Relaxed surfaces of HfCuGe (I4/mmm)

Miller indices refer to the conventional cell with roughly a = 3.8 Å, c = 13.4 Å. A slab's termination, or an adsorbate's site, needn't be the most stable one. Unless it was free, the lattice is the bulk crystal's, which may come from another functional.

A (110) slab (12 Cu, 12 Ge and 12 Hf atoms), relaxed in r2SCAN:
36
Lattice="5.3255 0 0 0 13.452 0 0 0 22.9882" pbc="T T F"
Cu 1.218 0 7.863
Cu 4.108 0 7.863
Ge 2.663 1.841 8.555
Ge 2.663 11.611 8.555
Ge 0 5.001 8.702
Ge 0 8.451 8.702
Hf 0 2.295 8.923
Hf 0 11.157 8.923
Hf 2.663 4.464 8.961
Hf 2.663 8.988 8.961
Cu 1.284 6.726 10.056
Cu 4.041 6.726 10.056
Cu 1.431 0 10.307
Cu 3.894 0 10.307
Ge 0 1.681 11.489
Hf 2.663 2.311 11.484
Hf 0 4.415 11.504
Ge 2.663 5.045 11.5
Ge 2.663 8.407 11.5
Hf 0 9.037 11.504
Hf 2.663 11.141 11.484
Ge 0 11.771 11.489
Cu 1.231 6.726 12.681
Cu 4.094 6.726 12.681
Cu 1.378 0 12.932
Cu 3.947 0 12.932
Hf 0 2.262 14.028
Hf 0 11.19 14.028
Hf 2.663 4.431 14.065
Hf 2.663 9.021 14.065
Ge 2.663 1.725 14.286
Ge 2.663 11.727 14.286
Ge 0 4.885 14.433
Ge 0 8.567 14.433
Cu 1.445 6.726 15.125
Cu 3.88 6.726 15.125

A (110) slab with O added as an adsorbate (12 Cu, 12 Ge, 12 Hf and 1 O atoms), relaxed in r2SCAN with the first 22 atoms held:
37
Lattice="5.3255 0 0 0 13.452 0 0 0 22.9882" pbc="T T F"
Cu 1.218 0 6.613
Cu 4.108 0 6.613
Ge 2.663 1.841 7.305
Ge 2.663 11.611 7.305
Ge 0 5.001 7.452
Ge 0 8.451 7.452
Hf 0 2.295 7.673
Hf 2.663 4.464 7.711
Hf 2.663 8.988 7.711
Hf 0 11.157 7.673
Cu 1.284 6.726 8.806
Cu 4.041 6.726 8.806
Cu 1.431 0 9.057
Cu 3.894 0 9.057
Ge 0 1.681 10.239
Hf 2.663 2.311 10.234
Ge 2.663 5.045 10.25
Ge 2.663 8.407 10.25
Hf 2.663 11.141 10.234
Ge 0 11.771 10.239
Hf 0 4.415 10.254
Hf 0 9.037 10.254
Cu 1.235 6.726 11.432
Cu 4.09 6.726 11.432
Cu 1.495 0 11.583
Cu 3.83 0 11.583
Hf 2.663 4.448 12.831
Hf 2.663 9.004 12.831
Hf 0 2.008 12.864
Hf 0 11.444 12.864
Ge 2.663 1.819 13.018
Ge 2.663 11.633 13.018
O 0 0 13.238
Ge 0 4.829 13.165
Ge 0 8.623 13.165
Cu 1.418 6.726 13.865
Cu 3.907 6.726 13.865
